Relaxed structures: Pm-3m HoHg(111) on Ccce AuSn4(001)

7 cells of HoHg(111) on 4 of AuSn4(001), with [12-3] along [100]; the film is strained by −0.5% and −4.6% in the plane and +2.3% along its normal. The learned potential PET-MAD placed the film on the substrate, for up to three pairs of terminations. DFT then relaxed up to 6 Å on each side of the interface, with the rest of the substrate held and the rest of the film rigid, and the same atoms of each slab alone.

The interface (16 Au, 42 Hg, 42 Ho and 64 Sn atoms), relaxed in r2SCAN+rVV10:
164
Lattice="13.0652 0 0 6.5326 11.8029 0 0 0 38.4" pbc="T T F"
Sn 5.284 1.385 6.611
Sn 11.816 1.385 6.611
Sn 4.532 4.513 6.62
Sn 11.064 4.513 6.62
Sn 8.55 7.287 6.611
Sn 15.083 7.287 6.611
Sn 7.798 10.415 6.62
Sn 14.33 10.415 6.62
Au 3.271 0.008 7.832
Au 9.804 0.008 7.832
Au 6.537 5.909 7.832
Au 13.07 5.909 7.832
Sn 1.023 1.556 8.527
Sn 7.555 1.556 8.527
Sn 8.782 4.354 8.526
Sn 15.315 4.354 8.526
Sn 4.289 7.458 8.527
Sn 10.822 7.458 8.527
Sn 12.049 10.255 8.526
Sn 18.581 10.255 8.526
Sn 4.442 1.577 9.795
Sn 10.974 1.577 9.795
Sn 5.359 4.329 9.787
Sn 11.892 4.329 9.787
Sn 7.708 7.479 9.795
Sn 14.241 7.479 9.795
Sn 8.626 10.23 9.787
Sn 15.158 10.23 9.787
Au 0 0.001 10.81
Au 6.532 0.001 10.81
Au 3.266 5.902 10.81
Au 9.799 5.902 10.81
Sn 2.198 1.545 11.879
Sn 8.73 1.545 11.879
Sn 7.601 4.356 11.879
Sn 14.134 4.356 11.879
Sn 5.464 7.447 11.879
Sn 11.997 7.447 11.879
Sn 10.867 10.258 11.879
Sn 17.4 10.258 11.879
Sn 5.464 1.545 12.975
Sn 11.997 1.545 12.975
Sn 4.335 4.356 12.975
Sn 10.867 4.356 12.975
Sn 8.73 7.447 12.975
Sn 15.263 7.447 12.975
Sn 7.601 10.258 12.975
Sn 14.134 10.258 12.975
Au 3.247 0.008 14.005
Au 9.767 -0.001 14.059
Au 6.516 5.868 14.093
Au 13.076 5.853 14.068
Sn 11.047 7.756 14.911
Sn 18.45 10.232 14.941
Sn 7.724 1.718 14.986
Sn 1.044 1.53 15.131
Sn 8.793 4.455 15.136
Sn 4.388 7.464 15.065
Sn 12.11 10.538 15.126
Sn 15.329 4.306 15.179
Sn 7.692 7.835 15.92
Sn 14.138 7.832 15.884
Sn 12.235 4.423 16.312
Sn 4.228 1.887 16.648
Sn 5.604 4.64 16.578
Sn 9.134 10.693 16.551
Sn 10.829 1.793 16.737
Sn 15.614 10.949 16.684
Au 9.998 6.224 16.955
Au 19.413 11.653 17.1
Au 6.636 0.456 17.159
Au 16.276 6.172 17.188
Sn 5.401 9.065 18.055
Ho 13.804 2.289 18.492
Sn 12.061 7.544 18.483
Sn 7.843 5.223 18.61
Sn 11.581 10.474 18.606
Sn 8.582 2.189 18.711
Ho 8.906 8.342 18.772
Ho 15.121 8.527 18.755
Sn 14.211 5.351 18.869
Sn 3.574 3.499 19.06
Ho 10.811 4.427 19.13
Sn 7.811 11.136 19.378
Ho 5.131 6.371 19.521
Ho 17.437 11.755 19.451
Ho 5.877 1.441 19.836
Hg 14.576 10.824 20.851
Hg 3.099 1.068 21.04
Hg 6.38 9.136 20.958
Hg 11.897 2.429 21.08
Hg 10.828 7.309 21.115
Hg 7.03 4.075 21.202
Hg 15.66 6.327 21.195
Ho 11.568 10.25 21.74
Ho 8.97 1.81 21.904
Ho 12.942 5.205 21.878
Ho 8.015 6.859 21.962
Ho 16.624 8.934 21.965
Ho 4.104 3.721 22.064
Ho 0.445 0.145 22.152
Hg 9.981 4.615 22.55
Hg 13.627 8.178 22.664
Hg 6.141 1.319 23.05
Hg 14.486 2.899 23.21
Hg 5.217 6.357 23.193
Hg 8.935 9.659 23.179
Hg 17.262 11.569 23.27
Ho 3.373 0.705 24.15
Ho 10.898 7.437 24.121
Ho 14.415 10.832 24.117
Ho 11.657 2.567 24.226
Ho 7.164 4.108 24.168
Ho 15.388 5.914 24.217
Ho 6.123 9.164 24.217
Hg 0.505 0.182 25.212
Hg 8.904 1.868 25.212
Hg 4.238 3.554 25.212
Hg 12.637 5.24 25.212
Hg 7.971 6.927 25.212
Hg 16.37 8.613 25.212
Hg 11.704 10.299 25.212
Ho 6.105 1.306 26.293
Ho 14.504 2.992 26.293
Ho 9.838 4.678 26.293
Ho 5.171 6.364 26.293
Ho 13.571 8.051 26.293
Ho 8.904 9.737 26.293
Ho 17.303 11.423 26.293
Hg 3.287 0.732 27.407
Hg 11.686 2.418 27.407
Hg 7.019 4.104 27.407
Hg 15.418 5.79 27.407
Hg 10.752 7.477 27.407
Hg 6.086 9.163 27.407
Hg 14.485 10.849 27.407
Ho 0.464 0.162 28.502
Ho 8.863 1.848 28.502
Ho 4.197 3.534 28.502
Ho 12.596 5.22 28.502
Ho 7.93 6.906 28.502
Ho 16.329 8.592 28.502
Ho 11.663 10.278 28.502
Hg 6.037 1.269 29.663
Hg 14.437 2.955 29.663
Hg 9.771 4.642 29.663
Hg 5.104 6.328 29.663
Hg 13.503 8.014 29.663
Hg 8.837 9.7 29.663
Hg 17.236 11.386 29.663
Ho 3.227 0.699 30.721
Ho 11.626 2.385 30.721
Ho 6.96 4.071 30.721
Ho 15.359 5.758 30.721
Ho 10.693 7.444 30.721
Ho 6.027 9.13 30.721
Ho 14.426 10.816 30.721
Hg 0.374 0.104 31.64
Hg 8.774 1.79 31.64
Hg 4.107 3.476 31.64
Hg 12.507 5.162 31.64
Hg 7.84 6.848 31.64
Hg 16.239 8.534 31.64
Hg 11.573 10.22 31.64

The strained slab of Pm-3m HoHg(111) alone (42 Hg and 42 Ho atoms), relaxed in r2SCAN+rVV10:
84
Lattice="13.0652 0 0 6.5326 11.8029 0 0 0 25.6" pbc="T T F"
Ho 6.245 1.361 7.099
Ho 14.644 3.047 7.099
Ho 9.978 4.733 7.099
Ho 5.312 6.419 7.099
Ho 13.711 8.105 7.099
Ho 9.045 9.791 7.099
Ho 17.444 11.477 7.099
Hg 3.424 0.779 7.894
Hg 11.823 2.465 7.894
Hg 7.156 4.151 7.894
Hg 15.556 5.838 7.894
Hg 10.889 7.524 7.894
Hg 6.223 9.21 7.894
Hg 14.622 10.896 7.894
Ho 0.621 0.222 9.098
Ho 9.02 1.908 9.098
Ho 4.354 3.595 9.098
Ho 12.753 5.281 9.098
Ho 8.087 6.967 9.098
Ho 16.486 8.653 9.098
Ho 11.82 10.339 9.098
Hg 6.202 1.325 10.218
Hg 14.601 3.011 10.218
Hg 9.935 4.697 10.218
Hg 5.269 6.383 10.218
Hg 13.668 8.069 10.218
Hg 9.002 9.755 10.218
Hg 17.401 11.441 10.218
Ho 3.381 0.753 11.317
Ho 11.78 2.439 11.317
Ho 7.114 4.125 11.317
Ho 15.513 5.811 11.317
Ho 10.847 7.498 11.317
Ho 6.181 9.184 11.317
Ho 14.58 10.87 11.317
Hg 0.555 0.171 12.329
Hg 8.954 1.857 12.329
Hg 4.288 3.543 12.329
Hg 12.687 5.23 12.329
Hg 8.021 6.916 12.329
Hg 16.42 8.602 12.329
Hg 11.754 10.288 12.329
Ho 6.154 1.295 13.41
Ho 14.553 2.981 13.41
Ho 9.887 4.667 13.41
Ho 5.221 6.354 13.41
Ho 13.62 8.04 13.41
Ho 8.954 9.726 13.41
Ho 17.353 11.412 13.41
Hg 3.336 0.721 14.524
Hg 11.735 2.407 14.524
Hg 7.069 4.094 14.524
Hg 15.468 5.78 14.524
Hg 10.802 7.466 14.524
Hg 6.136 9.152 14.524
Hg 14.535 10.838 14.524
Ho 0.513 0.151 15.619
Ho 8.913 1.837 15.619
Ho 4.246 3.523 15.619
Ho 12.646 5.209 15.619
Ho 7.979 6.895 15.619
Ho 16.378 8.582 15.619
Ho 11.712 10.268 15.619
Hg 6.087 1.258 16.78
Hg 14.486 2.945 16.78
Hg 9.82 4.631 16.78
Hg 5.154 6.317 16.78
Hg 13.553 8.003 16.78
Hg 8.887 9.689 16.78
Hg 17.286 11.375 16.78
Ho 3.276 0.688 17.838
Ho 11.675 2.374 17.838
Ho 7.009 4.06 17.838
Ho 15.408 5.747 17.838
Ho 10.742 7.433 17.838
Ho 6.076 9.119 17.838
Ho 14.475 10.805 17.838
Hg 0.424 0.093 18.757
Hg 8.823 1.779 18.757
Hg 4.157 3.465 18.757
Hg 12.556 5.151 18.757
Hg 7.89 6.837 18.757
Hg 16.289 8.524 18.757
Hg 11.623 10.21 18.757

The interface (16 Au, 42 Hg, 42 Ho and 64 Sn atoms), relaxed in r2SCAN+rVV10:
164
Lattice="13.0652 0 0 6.5326 11.8029 0 0 0 38.4" pbc="T T F"
Sn 5.284 1.385 6.549
Sn 11.816 1.385 6.549
Sn 8.55 7.287 6.549
Sn 15.083 7.287 6.549
Sn 4.532 4.513 6.558
Sn 11.064 4.513 6.558
Sn 7.798 10.415 6.558
Sn 14.33 10.415 6.558
Au 3.271 0.008 7.771
Au 9.804 0.008 7.771
Au 6.537 5.909 7.771
Au 13.07 5.909 7.771
Sn 1.023 1.556 8.466
Sn 7.555 1.556 8.466
Sn 8.782 4.354 8.464
Sn 15.315 4.354 8.464
Sn 4.289 7.458 8.466
Sn 10.822 7.458 8.466
Sn 12.049 10.255 8.464
Sn 18.581 10.255 8.464
Sn 4.442 1.577 9.733
Sn 10.974 1.577 9.733
Sn 5.359 4.329 9.725
Sn 11.892 4.329 9.725
Sn 7.708 7.479 9.733
Sn 14.241 7.479 9.733
Sn 8.626 10.23 9.725
Sn 15.158 10.23 9.725
Au 0 0.001 10.749
Au 6.532 0.001 10.749
Au 3.266 5.902 10.749
Au 9.799 5.902 10.749
Sn 2.198 1.545 11.817
Sn 8.73 1.545 11.817
Sn 7.601 4.356 11.817
Sn 14.134 4.356 11.817
Sn 5.464 7.447 11.817
Sn 11.997 7.447 11.817
Sn 10.867 10.258 11.817
Sn 17.4 10.258 11.817
Sn 5.464 1.545 12.913
Sn 11.997 1.545 12.913
Sn 4.335 4.356 12.913
Sn 10.867 4.356 12.913
Sn 8.73 7.447 12.913
Sn 15.263 7.447 12.913
Sn 7.601 10.258 12.913
Sn 14.134 10.258 12.913
Au 6.521 5.912 13.76
Au 13.044 5.936 13.994
Au 9.83 11.768 13.986
Au 16.325 11.787 13.972
Sn 7.727 1.713 14.915
Sn 1.145 1.58 14.982
Sn 15.231 4.351 14.966
Sn 11.965 10.107 14.976
Sn 10.802 7.441 15.065
Sn 18.482 10.205 15.091
Sn 5.12 7.279 15.646
Sn 7.846 4.622 15.731
Sn 14.543 7.535 15.998
Sn 10.947 1.598 16.065
Sn 11.808 4.553 16.171
Sn 8.649 10.27 16.155
Sn 4.295 1.468 16.253
Sn 15.57 10.328 16.432
Au 13.163 11.732 16.905
Au 3.327 5.697 17.097
Au 9.704 6.099 17.175
Au 19.565 11.787 17.167
Sn 5.496 3.937 17.331
Sn 7.528 7.78 17.356
Sn 8.545 1.696 17.868
Sn 10.884 10.578 17.987
Sn 1.941 1.619 18.068
Sn 14.057 4.359 18.138
Sn 13.645 8.268 18.785
Sn 17.311 11.475 18.77
Sn 5.107 6.632 19.105
Sn 9.629 4.389 19.22
Hg 10.709 7.763 19.306
Hg 6.349 9.298 19.709
Hg 14.25 11.133 19.74
Hg 11.904 2.637 19.897
Ho 3.786 3.567 19.999
Hg 6.782 3.879 19.979
Hg 15.342 6.173 20.064
Hg 3.493 0.544 20.181
Ho 8.074 6.9 20.473
Ho 0.435 0.238 20.568
Ho 12.435 5.57 20.581
Ho 16.344 8.958 20.57
Ho 9.048 1.81 20.869
Ho 11.744 10.068 20.871
Hg 6.004 1.389 21.701
Hg 8.867 9.873 21.945
Hg 14.501 3.026 22.029
Hg 5.227 6.345 22.094
Hg 9.826 4.776 22.192
Hg 13.642 8.049 22.166
Hg 17.354 11.447 22.175
Ho 6.126 9.117 22.94
Ho 6.943 4.025 22.991
Ho 15.47 5.733 23.026
Ho 10.661 7.564 22.99
Ho 14.414 10.982 22.995
Ho 3.299 0.811 23.064
Ho 11.716 2.475 23.071
Hg 0.458 0.134 23.936
Hg 12.597 5.296 23.912
Hg 16.304 8.633 23.905
Hg 7.915 6.86 24.048
Hg 4.204 3.543 24.094
Hg 8.887 1.881 24.173
Hg 11.655 10.323 24.158
Ho 6.046 1.303 25.155
Ho 14.445 2.989 25.155
Ho 9.779 4.675 25.155
Ho 5.112 6.361 25.155
Ho 13.511 8.047 25.155
Ho 8.845 9.733 25.155
Ho 17.244 11.419 25.155
Hg 3.246 0.741 26.235
Hg 11.645 2.427 26.235
Hg 6.979 4.113 26.235
Hg 15.378 5.799 26.235
Hg 10.712 7.485 26.235
Hg 6.046 9.171 26.235
Hg 14.445 10.857 26.235
Ho 0.418 0.165 27.322
Ho 8.817 1.851 27.322
Ho 4.151 3.537 27.322
Ho 12.55 5.223 27.322
Ho 7.884 6.909 27.322
Ho 16.283 8.595 27.322
Ho 11.617 10.282 27.322
Hg 6 1.279 28.511
Hg 14.399 2.965 28.511
Hg 9.733 4.651 28.511
Hg 5.067 6.337 28.511
Hg 13.466 8.024 28.511
Hg 8.8 9.71 28.511
Hg 17.199 11.396 28.511
Ho 3.168 0.701 29.588
Ho 11.567 2.387 29.588
Ho 6.9 4.073 29.588
Ho 15.3 5.759 29.588
Ho 10.633 7.445 29.588
Ho 5.967 9.131 29.588
Ho 14.366 10.818 29.588
Hg 0.358 0.126 30.902
Hg 8.758 1.813 30.902
Hg 4.091 3.499 30.902
Hg 12.49 5.185 30.902
Hg 7.824 6.871 30.902
Hg 16.223 8.557 30.902
Hg 11.557 10.243 30.902
Ho 5.934 1.236 31.721
Ho 14.333 2.922 31.721
Ho 9.667 4.609 31.721
Ho 5 6.295 31.721
Ho 13.399 7.981 31.721
Ho 8.733 9.667 31.721
Ho 17.132 11.353 31.721

The strained slab of Pm-3m HoHg(111) alone (42 Hg and 42 Ho atoms), relaxed in r2SCAN+rVV10:
84
Lattice="13.0652 0 0 6.5326 11.8029 0 0 0 25.6" pbc="T T F"
Hg 3.341 0.814 6.982
Hg 11.739 2.501 6.983
Hg 7.073 4.19 6.982
Hg 15.473 5.873 6.982
Hg 10.807 7.561 6.983
Hg 6.14 9.248 6.982
Hg 14.537 10.931 6.982
Ho 0.499 0.229 7.87
Ho 8.895 1.914 7.867
Ho 4.231 3.599 7.868
Ho 12.63 5.286 7.869
Ho 7.964 6.976 7.868
Ho 16.362 8.659 7.869
Ho 11.695 10.346 7.872
Hg 6.084 1.35 8.914
Hg 14.483 3.036 8.911
Hg 9.816 4.721 8.907
Hg 5.151 6.407 8.907
Hg 13.55 8.094 8.911
Hg 8.883 9.781 8.916
Hg 17.282 11.467 8.908
Ho 3.263 0.765 10.027
Ho 11.661 2.448 10.024
Ho 6.996 4.136 10.024
Ho 15.397 5.821 10.025
Ho 10.729 7.504 10.026
Ho 6.06 9.192 10.025
Ho 14.464 10.879 10.025
Hg 0.446 0.185 11.17
Hg 8.845 1.872 11.171
Hg 4.181 3.559 11.173
Hg 12.58 5.243 11.17
Hg 7.912 6.93 11.171
Hg 16.311 8.615 11.172
Hg 11.645 10.301 11.169
Ho 6.029 1.299 12.192
Ho 14.428 2.985 12.192
Ho 9.762 4.671 12.192
Ho 5.096 6.357 12.192
Ho 13.495 8.043 12.192
Ho 8.829 9.729 12.192
Ho 17.228 11.416 12.192
Hg 3.229 0.737 13.272
Hg 11.628 2.423 13.272
Hg 6.962 4.109 13.272
Hg 15.361 5.795 13.272
Hg 10.695 7.481 13.272
Hg 6.029 9.168 13.272
Hg 14.428 10.854 13.272
Ho 0.401 0.161 14.359
Ho 8.8 1.847 14.359
Ho 4.134 3.533 14.359
Ho 12.533 5.219 14.359
Ho 7.867 6.905 14.359
Ho 16.266 8.592 14.359
Ho 11.6 10.278 14.359
Hg 5.984 1.275 15.548
Hg 14.383 2.961 15.548
Hg 9.717 4.648 15.548
Hg 5.05 6.334 15.548
Hg 13.449 8.02 15.548
Hg 8.783 9.706 15.548
Hg 17.182 11.392 15.548
Ho 3.151 0.697 16.625
Ho 11.55 2.383 16.625
Ho 6.884 4.069 16.625
Ho 15.283 5.755 16.625
Ho 10.617 7.442 16.625
Ho 5.951 9.128 16.625
Ho 14.35 10.814 16.625
Hg 0.342 0.123 17.939
Hg 8.741 1.809 17.939
Hg 4.075 3.495 17.939
Hg 12.474 5.181 17.939
Hg 7.808 6.867 17.939
Hg 16.207 8.553 17.939
Hg 11.541 10.239 17.939
Ho 5.917 1.233 18.758
Ho 14.316 2.919 18.758
Ho 9.65 4.605 18.758
Ho 4.984 6.291 18.758
Ho 13.383 7.977 18.758
Ho 8.717 9.663 18.758
Ho 17.116 11.349 18.758
